Relaxed point defects in CaBa3O4 (R-3m)

Each is one defect in a periodic cell, named by the atoms that it adds and removes. Nearby atoms may have rearranged, and its site needn't be the most stable one. Unless it was free, the lattice is the bulk crystal's, which may come from another functional.

One O vacancy (Ba21Ca7O27, charge +2), relaxed in r2SCAN:
55
Lattice="-9.44 3.2701 0 -1.888 9.8103 0 0 -4.3601 -12.4904" pbc="T T T"
O -3.706 -2.172 -11.222
O -9.487 1.124 -11.198
O -5.613 1.118 -11.199
O -3.793 4.292 -11.224
O -7.594 4.411 -11.222
O -9.44 7.568 -11.2
Ba -7.553 -0.004 -9.616
Ba -3.833 -0.034 -9.457
Ba -9.378 3.23 -9.452
Ba -5.66 3.29 -9.531
Ba -7.54 6.535 -9.531
Ba -3.786 6.526 -9.531
Ba -1.886 3.343 -9.445
O -7.634 2.192 -7.964
O -1.856 5.373 -7.964
O -7.491 8.786 -7.97
O -1.877 -1.077 -7.945
O -3.76 2.164 -7.945
O -9.457 5.445 -7.941
O -5.659 5.451 -7.873
Ba -5.679 1.11 -6.249
Ba -1.891 1.088 -6.241
Ba -7.552 4.371 -6.239
Ba -3.774 4.365 -6.202
Ba -9.434 7.641 -6.216
Ba -5.653 7.625 -6.231
Ba -1.895 7.593 -6.215
O -3.8 0.015 -4.594
O -9.439 3.249 -4.611
O -5.666 3.267 -4.604
O -1.85 3.271 -4.603
O -7.548 6.532 -4.604
O -3.789 6.539 -4.595
O -9.429 9.822 -4.614
Ba -7.559 2.196 -2.973
Ba -3.778 2.185 -2.986
Ba -9.423 5.437 -2.968
Ba -5.68 5.441 -2.966
Ba -7.554 8.71 -2.987
Ba -3.77 8.725 -2.987
Ba -1.886 5.451 -2.824
O -1.89 1.033 -1.308
O -7.546 4.355 -1.278
O -5.71 7.66 -1.308
O -7.499 10.924 -1.308
O -3.755 4.401 -1.193
O -9.487 7.623 -1.198
O -1.858 7.595 -1.201
Ca -1.87 2.943 -0.081
Ca -4.066 6.69 -0.08
Ca -9.164 9.985 -0.079
Ca -5.579 3.36 -0.011
Ca -7.675 6.571 -0.017
Ca -5.664 9.811 -0.024
Ca -11.289 12.956 -0.014

One Ba vacancy (Ba20Ca7O28, charge -2), loosely relaxed in r2SCAN:
55
Lattice="-9.44 3.2701 0 -1.888 9.8103 0 0 -4.3601 -12.4904" pbc="T T T"
Ca -7.637 2.137 -12.489
Ca -3.797 2.24 -12.487
Ca -9.433 5.437 -12.42
O -3.725 -2.134 -11.239
O -9.415 1.09 -11.183
O -5.662 1.069 -11.193
O -1.885 1.099 -11.196
O -3.78 4.3 -11.234
O -7.612 4.377 -11.241
O -9.459 7.63 -11.19
Ba -5.749 3.296 -9.573
Ba -3.764 6.467 -9.576
Ba -7.488 6.589 -9.566
Ba -7.544 -0.013 -9.518
Ba -3.728 0.039 -9.471
Ba -1.877 3.214 -9.456
Ba -9.493 3.287 -9.457
O -1.898 -1.283 -8.063
O -3.945 2.288 -8.068
O -9.265 5.538 -8.066
O -7.571 2.165 -7.889
O -1.874 5.441 -7.894
O -7.545 8.738 -7.889
O -5.667 5.448 -7.84
Ba -3.739 4.269 -6.257
Ba -7.655 4.373 -6.252
Ba -5.597 7.715 -6.264
Ba -0.038 -2.093 -6.238
Ba -5.56 1.075 -6.245
Ba -9.508 7.543 -6.237
O -9.438 9.808 -4.658
O -5.647 3.282 -4.608
O -7.56 6.52 -4.608
O -3.792 6.549 -4.606
O -3.948 -0.092 -4.431
O -9.273 3.161 -4.436
O -1.875 3.462 -4.434
Ba -3.723 2.163 -3.045
Ba -9.489 5.403 -3.025
Ba -5.668 5.46 -2.982
Ba -3.781 8.774 -3.039
Ba -7.472 2.154 -2.926
Ba -1.905 5.521 -2.922
Ba -7.617 8.67 -2.935
O -1.896 1.08 -1.301
O -7.55 4.38 -1.305
O -3.803 4.354 -1.313
O -9.488 7.58 -1.261
O -5.648 7.628 -1.31
O -1.88 7.684 -1.265
O -7.492 10.88 -1.257
Ca -5.67 9.817 -0.075
Ca -5.581 3.308 -0.004
Ca -1.886 3.27 -0.004
Ca -11.31 13.016 -0.019

One Ca vacancy (Ba21Ca6O28, charge -2), relaxed in r2SCAN:
55
Lattice="-9.44 3.2701 0 -1.888 9.8103 0 0 -4.3601 -12.4904" pbc="T T T"
Ca -7.579 2.196 -12.482
Ca -9.402 5.448 -12.487
O -3.719 -2.17 -11.174
O -5.678 1.036 -11.174
O -1.921 1.125 -11.174
O -7.55 4.36 -11.23
O -9.415 1.387 -11.093
O -4.038 4.22 -11.093
O -9.182 7.471 -11.092
Ba -7.616 -0.056 -9.708
Ba -1.886 3.356 -9.732
Ba -3.68 6.511 -9.742
Ba -3.771 -0.001 -9.534
Ba -5.731 3.204 -9.509
Ba -9.461 3.358 -9.498
Ba -7.453 6.518 -9.501
O -1.905 -1.131 -7.922
O -7.599 2.156 -7.855
O -3.747 2.161 -7.904
O -9.455 5.53 -7.864
O -1.882 5.456 -7.928
O -7.554 8.749 -7.899
O -5.619 5.406 -7.839
Ba -3.745 4.349 -6.324
Ba -9.444 7.634 -6.271
Ba -5.625 7.623 -6.252
Ba -5.698 1.092 -6.242
Ba -1.881 1.086 -6.224
Ba -7.575 4.371 -6.17
Ba -11.325 10.896 -6.249
O -5.701 3.31 -4.662
O -3.767 -0.033 -4.594
O -1.864 3.184 -4.629
O -9.44 3.258 -4.577
O -7.576 6.558 -4.594
O -3.723 6.562 -4.639
O -9.415 9.85 -4.569
Ba -3.873 2.203 -2.993
Ba -1.866 5.361 -2.999
Ba -5.597 5.511 -2.989
Ba -7.55 8.716 -2.957
Ba -7.641 2.214 -2.758
Ba -9.438 5.356 -2.765
Ba -3.702 8.775 -2.777
O -2.143 1.248 -1.405
O -7.287 4.499 -1.399
O -1.893 7.331 -1.404
O -3.774 4.36 -1.265
O -9.406 7.583 -1.321
O -5.633 7.68 -1.325
O -7.606 10.885 -1.321
Ca -5.655 3.303 -0.003
Ca -1.925 3.283 -0.004
Ca -3.766 6.522 -0.008
Ca -5.668 9.779 -0.006

One interstitial O atom (Ba21Ca7O29, charge -2), relaxed in r2SCAN:
57
Lattice="-9.44 3.2701 0 -1.888 9.8103 0 0 -4.3601 -12.4904" pbc="T T T"
Ca -9.336 -1.077 -12.48
Ca -7.496 2.105 -12.458
Ca -3.763 2.275 -12.461
Ca -9.51 5.524 -12.486
Ca -5.74 5.452 -12.461
O -4.195 -2.403 -11.278
O -9.003 0.837 -11.274
O -1.904 1.578 -11.295
O -5.624 1.146 -11.238
O -7.533 4.306 -11.242
O -3.839 4.385 -11.241
O -9.438 7.624 -11.235
O -1.871 -1.087 -10.468
Ba -3.776 -0.014 -9.583
Ba -9.429 3.28 -9.579
Ba -5.661 3.275 -9.559
Ba -3.759 6.543 -9.578
Ba -7.465 -0.026 -9.505
Ba -1.908 3.336 -9.517
Ba -7.598 6.477 -9.514
O -7.513 2.161 -7.863
O -3.788 2.23 -7.87
O -5.691 5.422 -7.869
O -9.531 5.457 -7.832
O -1.828 5.518 -7.828
O -7.516 8.63 -7.82
O -1.904 -1.094 -7.557
Ba -5.637 1.066 -6.259
Ba -7.571 4.359 -6.259
Ba -9.43 1.108 -6.238
Ba -1.913 1.098 -6.237
Ba -3.772 4.39 -6.249
Ba -9.44 7.623 -6.207
Ba -5.666 7.604 -6.218
O -5.652 3.278 -4.655
O -9.437 3.313 -4.576
O -9.404 9.784 -4.576
O -3.821 0.001 -4.543
O -1.906 3.308 -4.545
O -7.577 6.498 -4.539
O -3.758 6.521 -4.547
Ba -7.545 2.182 -2.987
Ba -3.795 2.185 -2.939
Ba -5.643 5.439 -2.907
Ba -9.446 5.451 -2.907
Ba -1.891 5.474 -2.915
Ba -7.572 8.696 -2.884
Ba -3.784 8.75 -2.923
O -7.522 4.321 -1.382
O -1.863 7.703 -1.388
O -7.601 10.902 -1.379
O -1.921 1.118 -1.303
O -3.763 4.344 -1.301
O -9.476 7.624 -1.286
O -5.645 7.619 -1.349
Ca -1.911 3.281 -0.076
Ca -5.698 3.177 -0.004

One interstitial O atom (Ba21Ca7O29, charge -1, atomic moments summing to 0.9 μB), relaxed in r2SCAN:
57
Lattice="-9.44 3.2701 0 -1.888 9.8103 0 0 -4.3601 -12.4904" pbc="T T T"
Ca -5.733 -1.148 -12.485
Ca -7.484 2.189 -12.467
Ca -3.782 2.262 -12.469
Ca -9.542 5.503 -12.479
Ca -5.744 5.499 -12.453
Ca -11.309 8.692 -12.483
O -1.964 1.456 -11.258
O -4.144 -2.283 -11.232
O -9.093 0.9 -11.203
O -5.648 1.121 -11.197
O -7.519 4.327 -11.219
O -3.813 4.391 -11.238
O -9.486 7.629 -11.228
O -1.517 -1.308 -10.628
Ba -3.592 -0.104 -9.672
Ba -7.418 -0.053 -9.487
Ba -5.616 3.231 -9.546
Ba -9.334 3.316 -9.502
Ba -1.884 3.3 -9.503
Ba -3.76 6.431 -9.488
Ba -7.577 6.495 -9.512
O -7.517 2.159 -7.876
O -3.782 2.196 -7.891
O -5.715 5.426 -7.854
O -7.505 8.673 -7.86
O -9.519 5.472 -7.821
O -1.842 5.497 -7.831
O -1.918 -1.077 -7.663
Ba -5.635 1.062 -6.273
Ba -9.436 1.111 -6.244
Ba -1.912 1.096 -6.234
Ba -7.563 4.359 -6.227
Ba -3.774 4.369 -6.229
Ba -9.436 7.629 -6.205
Ba -5.673 7.622 -6.223
O -3.818 0.004 -4.551
O -9.46 3.296 -4.568
O -5.666 3.284 -4.632
O -1.914 3.312 -4.552
O -7.579 6.518 -4.556
O -3.78 6.535 -4.572
O -9.429 9.813 -4.583
Ba -7.564 2.193 -2.97
Ba -3.82 2.186 -2.959
Ba -1.907 5.497 -2.959
Ba -9.446 5.453 -2.921
Ba -5.668 5.454 -2.914
Ba -7.587 8.719 -2.902
Ba -3.809 8.754 -2.927
O -1.928 1.139 -1.307
O -7.559 4.348 -1.321
O -3.794 4.376 -1.325
O -9.495 7.643 -1.29
O -5.69 7.628 -1.308
O -1.897 7.695 -1.343
O -7.605 10.913 -1.339
Ca -1.959 3.326 -0.187

One interstitial Ba atom (Ba22Ca7O28, charge +2), loosely relaxed in r2SCAN:
57
Lattice="-9.44 3.2701 0 -1.888 9.8103 0 0 -4.3601 -12.4904" pbc="T T T"
Ca -3.781 2.179 -12.48
Ca -7.728 2.271 -12.454
Ca -1.881 -1.295 -12.445
Ca -9.26 -0.988 -12.445
Ba -7.555 6.526 -12.089
O -3.544 -2.435 -11.222
O -9.433 1.084 -11.183
O -5.715 1.295 -11.167
O -7.903 4.271 -11.213
O -3.579 4.288 -11.153
O -9.332 7.955 -11.2
O -2.039 0.93 -11.15
Ba -3.837 -0.038 -9.514
Ba -1.826 3.247 -9.527
Ba -5.697 3.323 -9.513
Ba -7.54 0.069 -9.412
Ba -9.495 3.233 -9.414
Ba -3.724 6.506 -9.433
Ba -7.568 6.564 -8.977
O -3.797 2.183 -8.02
O -1.964 -1.116 -7.903
O -7.516 2.226 -7.865
O -1.84 5.386 -7.901
O -9.439 5.413 -7.81
O -5.649 5.472 -7.829
O -7.562 8.761 -7.783
Ba -1.932 1.108 -6.271
Ba -3.79 4.329 -6.288
Ba -1.888 7.618 -6.255
Ba -5.648 1.105 -6.164
Ba -5.612 7.675 -6.161
Ba -7.549 4.292 -6.149
Ba -9.481 7.667 -6.144
O -9.511 3.26 -4.696
O -1.886 3.274 -4.657
O -7.546 6.512 -4.675
O -5.627 3.312 -4.552
O -3.748 6.524 -4.634
O -9.497 9.841 -4.586
O -3.747 -0.024 -4.543
Ba -7.643 2.195 -2.984
Ba -3.72 2.236 -2.982
Ba -9.449 5.439 -3.022
Ba -1.96 5.415 -3.038
Ba -5.66 5.51 -3.049
Ba -7.536 8.646 -2.982
Ba -3.712 8.698 -3.039
O -7.569 10.904 -1.936
O -1.693 1.015 -1.295
O -3.889 4.436 -1.252
O -7.583 4.541 -1.308
O -9.588 7.496 -1.311
O -5.558 7.705 -1.259
O -1.881 7.493 -1.249
Ca -5.82 3.997 -0.067
Ca -10 9.289 -0.062
Ca -4.943 9.581 -0.061

One interstitial Ca atom (Ba21Ca8O28, charge +2), relaxed in r2SCAN:
57
Lattice="-9.44 3.2701 0 -1.888 9.8103 0 0 -4.3601 -12.4904" pbc="T T T"
Ca -1.904 -1.248 -12.463
Ca -9.299 -1.021 -12.461
Ca -7.681 2.267 -12.47
Ca -7.552 6.536 -11.977
O -3.736 -2.433 -11.288
O -7.791 4.449 -11.278
O -9.24 7.79 -11.277
O -1.991 0.957 -11.18
O -9.436 1.086 -11.18
O -5.722 1.238 -11.185
O -3.619 4.323 -11.182
Ba -7.555 0.025 -9.47
Ba -3.822 -0.03 -9.535
Ba -1.847 3.247 -9.536
Ba -9.459 3.254 -9.47
Ba -5.683 3.312 -9.538
Ba -3.763 6.53 -9.477
Ba -7.566 6.548 -9.049
O -3.791 2.176 -8.029
O -1.926 -1.085 -7.934
O -7.51 2.199 -7.913
O -1.878 5.401 -7.931
O -9.445 5.419 -7.811
O -5.652 5.461 -7.835
O -7.571 8.752 -7.812
Ba -9.43 1.083 -6.267
Ba -3.79 4.325 -6.276
Ba -5.653 1.101 -6.184
Ba -1.923 1.102 -6.249
Ba -5.629 7.677 -6.17
Ba -7.548 4.298 -6.142
Ba -9.483 7.66 -6.137
O -9.477 3.252 -4.655
O -1.906 3.256 -4.619
O -7.554 6.54 -4.643
O -3.752 6.521 -4.65
O -9.458 9.849 -4.565
O -3.784 -0.012 -4.524
O -5.641 3.27 -4.529
Ba -9.45 5.442 -2.99
Ba -1.956 5.411 -3.022
Ba -5.67 5.512 -3.031
Ba -3.708 8.696 -3.022
Ba -7.591 2.171 -2.917
Ba -3.764 2.199 -2.924
Ba -7.548 8.695 -2.917
O -7.567 10.898 -1.59
O -1.733 1.011 -1.271
O -3.861 4.434 -1.265
O -7.568 4.52 -1.282
O -9.575 7.528 -1.28
O -1.907 7.512 -1.264
O -5.57 7.668 -1.273
Ca -5.777 3.862 -0.072
Ca -9.901 9.41 -0.07
Ca -5.094 9.602 -0.069
Ca -3.783 6.536 -0.013

O in place of one Ba atom (Ba20Ca7O29, charge -2), loosely relaxed in r2SCAN:
56
Lattice="-9.44 3.2701 0 -1.888 9.8103 0 0 -4.3601 -12.4904" pbc="T T T"
Ca -3.834 2.221 -12.485
Ca -9.456 5.429 -12.424
O -3.718 -2.15 -11.268
O -7.631 4.342 -11.281
O -3.791 4.286 -11.25
O -5.659 1.034 -11.225
O -9.411 1.059 -11.21
O -1.875 1.08 -11.216
O -9.451 7.594 -11.21
Ba -5.771 3.278 -9.599
Ba -3.764 6.437 -9.598
Ba -7.463 6.554 -9.602
Ba -7.538 -0.046 -9.547
Ba -3.729 0.007 -9.493
Ba -9.494 3.242 -9.468
Ba -1.884 3.181 -9.459
O -1.901 -1.316 -8.077
O -3.976 2.246 -8.128
O -9.24 5.502 -8.136
O -7.567 2.125 -7.908
O -5.65 5.395 -7.856
O -1.87 5.404 -7.919
O -7.561 8.691 -7.907
Ba -0.018 -2.146 -6.252
Ba -5.533 1.041 -6.252
Ba -3.75 4.233 -6.301
Ba -7.704 4.332 -6.272
Ba -9.481 7.527 -6.284
Ba -5.601 7.675 -6.282
O -1.877 2.438 -5.152
O -5.624 3.257 -4.628
O -7.576 6.472 -4.624
O -3.794 6.526 -4.603
O -9.436 9.781 -4.647
O -9.233 3.077 -4.447
O -5.879 9.63 -4.443
O -1.881 3.671 -4.337
Ba -3.721 2.124 -3.066
Ba -9.486 5.36 -3.057
Ba -3.792 8.79 -3.099
Ba -5.67 5.435 -2.997
Ba -7.445 2.146 -2.927
Ba -7.642 8.634 -2.936
Ba -1.907 5.62 -2.829
O -1.892 1.055 -1.32
O -3.797 4.326 -1.344
O -7.593 4.383 -1.347
O -9.51 7.55 -1.284
O -5.624 7.608 -1.336
O -1.878 7.674 -1.26
O -7.43 10.876 -1.305
Ca -5.641 9.775 -0.087
Ca -1.885 3.242 -0.03
Ca -5.538 3.271 -0.031
Ca -7.655 6.478 -0.029
Ca -11.315 13.013 -0.038

O in place of one Ba atom (Ba20Ca7O29, charge -4), relaxed in r2SCAN:
56
Lattice="-9.44 3.2701 0 -1.888 9.8103 0 0 -4.3601 -12.4904" pbc="T T T"
Ca -5.857 -1.258 -12.458
Ca -1.699 -1.251 -12.451
Ca -5.57 5.425 -12.477
Ca -1.934 5.373 -12.484
Ca -7.522 2.251 -12.445
O -1.73 1.085 -11.305
O -7.492 4.325 -11.22
O -9.477 1.073 -11.123
O -5.939 1.076 -11.096
O -3.697 4.522 -11.106
O -9.417 7.538 -11.091
O -5.66 7.258 -10.958
Ba -3.805 -0.062 -9.921
Ba -9.42 3.292 -9.576
Ba -5.551 3.251 -9.615
Ba -7.62 -0.022 -9.525
Ba -1.934 3.233 -9.504
Ba -7.576 6.446 -9.5
Ba -3.79 6.483 -9.321
O -1.897 -0.98 -8.176
O -3.721 1.972 -8.113
O -7.602 8.773 -8.124
O -7.455 2.326 -7.995
O -9.469 5.403 -7.808
O -1.881 5.388 -7.734
O -5.694 5.475 -7.737
Ba -9.254 1.206 -6.369
Ba -5.889 7.815 -6.379
Ba -5.486 1.296 -6.283
Ba -1.921 0.919 -6.23
Ba -7.498 4.401 -6.218
Ba -9.5 7.619 -6.188
Ba -3.615 4.809 -5.502
O -3.82 7.318 -5.284
O -9.249 9.929 -4.926
O -1.821 3.03 -4.755
O -7.533 6.584 -4.604
O -3.878 0.107 -4.478
O -9.34 3.312 -4.548
O -5.669 3.335 -4.55
Ba -7.652 2.015 -2.994
Ba -9.54 5.483 -2.959
Ba -3.772 8.395 -3.027
Ba -7.678 8.813 -2.972
O -3.54 5.607 -2.908
Ba -3.71 2.463 -2.803
Ba -5.947 5.448 -2.805
O -5.838 7.706 -1.378
O -1.84 1.066 -1.281
O -7.586 10.918 -1.286
O -7.608 4.174 -1.244
O -9.326 7.487 -1.17
O -1.705 7.723 -1.161
Ca -3.222 6.015 -0.688
O -3.82 3.856 -0.583
Ca -9.405 9.762 -0.028

O in place of one Ba atom (Ba20Ca7O29, charge -3, atomic moments summing to 0.9 μB), relaxed in r2SCAN:
56
Lattice="-9.44 3.2701 0 -1.888 9.8103 0 0 -4.3601 -12.4904" pbc="T T T"
Ca -5.857 -1.196 -12.477
Ca -7.474 2.232 -12.486
O -1.772 1.102 -11.28
O -9.498 1.093 -11.16
O -7.517 4.352 -11.196
O -3.734 4.456 -11.168
O -5.863 1.074 -11.081
O -9.416 7.614 -11.103
O -3.813 -2.416 -11.034
Ba -3.804 -0.035 -9.808
Ba -5.594 3.272 -9.599
Ba -1.905 3.258 -9.553
Ba -7.618 0.007 -9.497
Ba -9.419 3.264 -9.544
Ba -7.581 6.487 -9.506
Ba -3.795 6.518 -9.468
O -1.887 -1.076 -8.03
O -3.724 2.123 -8.026
O -7.57 8.777 -8.045
O -7.54 2.244 -7.909
O -9.455 5.417 -7.858
O -5.679 5.409 -7.806
O -1.913 5.391 -7.828
Ba -1.924 0.991 -6.268
Ba -5.56 1.188 -6.291
Ba -5.787 7.728 -6.323
Ba -9.413 1.09 -6.223
Ba -7.55 4.366 -6.219
Ba -9.496 7.649 -6.178
Ba -3.725 4.472 -6.018
O -3.935 6.802 -4.966
O -9.268 9.921 -4.861
O -1.832 3.049 -4.802
O -9.422 3.258 -4.575
O -5.677 3.281 -4.577
O -7.559 6.568 -4.622
O -3.79 0.025 -4.518
Ba -7.631 2.05 -2.981
Ba -9.497 5.529 -2.981
Ba -3.752 8.514 -2.984
Ba -7.649 8.802 -2.984
Ba -3.659 2.469 -2.869
Ba -5.727 5.463 -2.927
O -3.246 5.33 -2.515
O -5.739 7.68 -1.361
O -1.856 1.11 -1.316
O -7.551 4.294 -1.325
O -7.574 10.915 -1.292
O -9.268 7.525 -1.172
O -1.756 7.808 -1.143
O -3.878 4.036 -0.712
Ca -3.377 6.307 -0.384
Ca -9.415 9.758 -0.064
Ca -0.041 0.01 -0.011
Ca -1.696 3.28 -0.048
Ca -5.622 9.834 -0.021

O in place of one Ca atom (Ba21Ca6O29, charge -2), loosely relaxed in r2SCAN:
56
Lattice="-9.44 3.2701 0 -1.888 9.8103 0 0 -4.3601 -12.4904" pbc="T T T"
O -2.962 4.756 -11.581
O -3.692 -2.183 -11.223
O -5.702 1.031 -11.17
O -1.908 1.154 -11.201
O -9.4 1.481 -11.164
O -7.517 4.389 -11.248
O -9.093 7.454 -11.161
O -4.164 4.129 -10.981
Ba -7.737 -0.124 -9.936
Ba -3.722 6.515 -9.672
Ba -3.809 -0.01 -9.565
Ba -1.887 3.306 -9.632
Ba -5.835 3.148 -9.468
Ba -9.478 3.361 -9.506
Ba -7.455 6.521 -9.493
O -1.888 -1.129 -7.951
O -3.755 2.157 -7.922
O -5.594 5.407 -7.869
O -1.873 5.466 -7.936
O -9.434 5.553 -7.886
O -7.51 8.731 -7.898
O -7.605 2.215 -7.839
Ba -9.419 1.093 -6.26
Ba -5.698 1.086 -6.293
Ba -3.751 4.353 -6.331
Ba -9.423 7.657 -6.303
Ba -1.868 1.074 -6.217
Ba -7.563 4.402 -6.162
Ba -5.594 7.642 -6.24
O -1.837 3.187 -4.688
O -5.699 3.325 -4.681
O -3.7 6.549 -4.664
O -3.749 0.002 -4.616
O -9.416 3.273 -4.574
O -7.543 6.586 -4.6
O -9.386 9.862 -4.602
Ba -3.84 2.255 -3.048
Ba -1.825 5.353 -3.039
Ba -5.548 5.558 -2.976
Ba -7.513 8.752 -2.984
Ba -7.588 2.223 -2.805
Ba -9.383 5.389 -2.78
Ba -3.637 8.826 -2.71
O -2.129 1.334 -1.467
O -1.829 7.298 -1.465
O -7.242 4.502 -1.427
O -9.343 7.619 -1.353
O -3.735 4.415 -1.272
O -5.594 7.739 -1.313
O -7.526 10.916 -1.337
Ca -5.613 3.316 -0.039
Ca -1.866 3.258 -0.022
Ca -3.615 6.504 -0.035
Ca -7.54 6.653 -0.022
Ca -9.391 9.859 -0.01
Ca -5.721 9.903 -0.046

O in place of one Ca atom (Ba21Ca6O29, charge -4), loosely relaxed in r2SCAN:
56
Lattice="-9.44 3.2701 0 -1.888 9.8103 0 0 -4.3601 -12.4904" pbc="T T T"
Ca -5.621 -1.11 -12.487
O -3.717 -2.081 -11.281
O -5.631 1.016 -11.271
O -1.991 1.121 -11.284
O -7.554 4.34 -11.271
O -9.479 1.742 -11.243
O -4.325 4.095 -11.209
O -8.87 7.282 -11.224
O -1.82 5.457 -10.809
Ba -3.673 6.476 -9.862
Ba -7.603 -0.032 -9.764
Ba -1.834 3.362 -9.802
Ba -3.767 0.01 -9.57
Ba -5.761 3.139 -9.504
Ba -9.487 3.42 -9.485
Ba -7.361 6.503 -9.5
O -1.912 -1.051 -7.898
O -3.797 2.128 -7.875
O -7.498 8.705 -7.878
O -7.695 2.215 -7.832
O -5.632 5.298 -7.791
O -9.36 5.582 -7.844
O -1.879 5.466 -7.726
Ba -0.023 -2.172 -6.275
Ba -5.727 1.092 -6.289
Ba -3.746 4.324 -6.343
Ba -9.427 7.637 -6.299
Ba -5.601 7.606 -6.302
Ba -1.869 1.104 -6.243
Ba -7.588 4.359 -6.153
O -3.777 -0.013 -4.697
O -3.753 6.563 -4.651
O -1.851 3.17 -4.62
O -5.729 3.266 -4.648
O -7.54 6.553 -4.618
O -9.426 9.873 -4.601
O -9.468 3.283 -4.538
Ba -3.862 2.207 -3.009
Ba -1.875 5.375 -3.029
Ba -5.604 5.493 -2.992
Ba -7.546 8.714 -3.034
Ba -7.647 2.209 -2.754
Ba -3.722 8.755 -2.808
Ba -9.459 5.352 -2.721
O -2.159 1.198 -1.466
O -7.302 4.484 -1.45
O -1.939 7.351 -1.476
O -3.765 4.355 -1.371
O -9.38 7.647 -1.432
O -5.694 7.683 -1.413
O -7.589 10.845 -1.422
Ca -1.927 3.372 -0.007
Ca -3.807 6.54 -0.013
Ca -7.617 6.616 -0.02
Ca -5.701 9.733 -0.049
Ca -9.32 9.802 -0.021

O in place of one Ca atom (Ba21Ca6O29, charge -1, atomic moments summing to 0.9 μB), loosely relaxed in r2SCAN:
56
Lattice="-9.44 3.2701 0 -1.888 9.8103 0 0 -4.3601 -12.4904" pbc="T T T"
O -2.934 4.751 -11.681
O -3.71 -2.176 -11.214
O -5.659 1.051 -11.183
O -1.913 1.136 -11.202
O -7.51 4.387 -11.241
O -9.411 1.457 -11.129
O -4.108 4.167 -11.095
O -9.148 7.44 -11.117
Ba -7.671 -0.076 -9.843
Ba -3.69 6.565 -9.683
Ba -1.84 3.293 -9.611
Ba -3.79 0 -9.543
Ba -5.788 3.177 -9.468
Ba -9.451 3.369 -9.5
Ba -7.438 6.531 -9.495
O -1.875 5.466 -7.955
O -1.884 -1.13 -7.95
O -7.566 2.194 -7.889
O -3.741 2.181 -7.928
O -5.596 5.417 -7.89
O -9.443 5.549 -7.88
O -7.528 8.747 -7.904
Ba -9.408 1.107 -6.262
Ba -5.688 1.09 -6.276
Ba -3.744 4.37 -6.341
Ba -9.414 7.66 -6.294
Ba -1.863 1.083 -6.203
Ba -7.564 4.395 -6.157
Ba -5.597 7.645 -6.242
O -1.858 3.21 -4.667
O -5.695 3.317 -4.661
O -3.697 6.569 -4.666
O -3.745 -0.007 -4.614
O -9.417 3.283 -4.574
O -7.552 6.57 -4.603
O -9.391 9.869 -4.6
Ba -1.824 5.356 -3.053
Ba -3.842 2.247 -3.046
Ba -5.559 5.552 -2.993
Ba -7.525 8.742 -2.989
Ba -7.598 2.221 -2.798
Ba -9.387 5.387 -2.77
Ba -3.675 8.798 -2.749
O -2.161 1.297 -1.435
O -7.24 4.507 -1.413
O -1.866 7.279 -1.447
O -3.744 4.388 -1.278
O -9.361 7.619 -1.331
O -5.616 7.727 -1.311
O -7.557 10.914 -1.327
Ca -5.78 9.918 -0.067
Ca -5.612 3.326 -0.038
Ca -1.877 3.283 -0.015
Ca -3.66 6.425 -0.044
Ca -7.525 6.637 -0.018
Ca -9.407 9.811 -0.009

O in place of one Ca atom (Ba21Ca6O29, charge -3, atomic moments summing to 0.9 μB), loosely relaxed in r2SCAN:
56
Lattice="-9.44 3.2701 0 -1.888 9.8103 0 0 -4.3601 -12.4904" pbc="T T T"
O -7.601 4.363 -11.265
O -3.688 -2.134 -11.209
O -5.647 1.023 -11.2
O -1.961 1.151 -11.24
O -9.496 1.641 -11.241
O -4.288 4.175 -11.213
O -10.93 8.481 -11.209
O -8.982 7.383 -11.085
Ba -3.455 6.384 -10.114
Ba -7.551 -0.061 -9.669
Ba -1.821 3.296 -9.659
Ba -3.719 -0.034 -9.545
Ba -5.718 3.161 -9.486
Ba -9.447 3.364 -9.464
Ba -7.308 6.467 -9.504
O -1.9 -1.049 -7.888
O -7.652 2.172 -7.852
O -3.778 2.153 -7.889
O -1.876 5.449 -7.865
O -9.408 5.564 -7.868
O -7.53 8.715 -7.907
O -5.679 5.321 -7.76
Ba -3.752 4.353 -6.353
Ba -5.706 1.098 -6.256
Ba -9.43 7.629 -6.279
Ba -5.61 7.613 -6.299
Ba -1.919 7.62 -6.289
Ba -1.888 1.087 -6.196
Ba -7.596 4.355 -6.148
O -3.792 -0.011 -4.656
O -5.717 3.283 -4.665
O -3.745 6.559 -4.676
O -1.872 3.189 -4.633
O -7.576 6.558 -4.623
O -9.447 9.872 -4.621
O -9.482 3.275 -4.547
Ba -1.893 5.379 -3.051
Ba -3.889 2.227 -2.985
Ba -5.608 5.539 -3.015
Ba -7.585 8.725 -3.031
Ba -7.672 2.22 -2.754
Ba -3.738 8.78 -2.787
Ba -9.469 5.367 -2.726
O -7.279 4.506 -1.452
O -1.949 7.332 -1.468
O -2.16 1.239 -1.439
O -9.424 7.653 -1.388
O -5.726 7.705 -1.399
O -7.634 10.86 -1.374
O -3.807 4.382 -1.316
Ca -5.776 9.741 -0.059
Ca -5.666 3.364 -0.017
Ca -1.95 3.401 -0.034
Ca -7.638 6.615 -0.007
Ca -3.774 6.579 0
Ca -9.426 9.818 -0.011
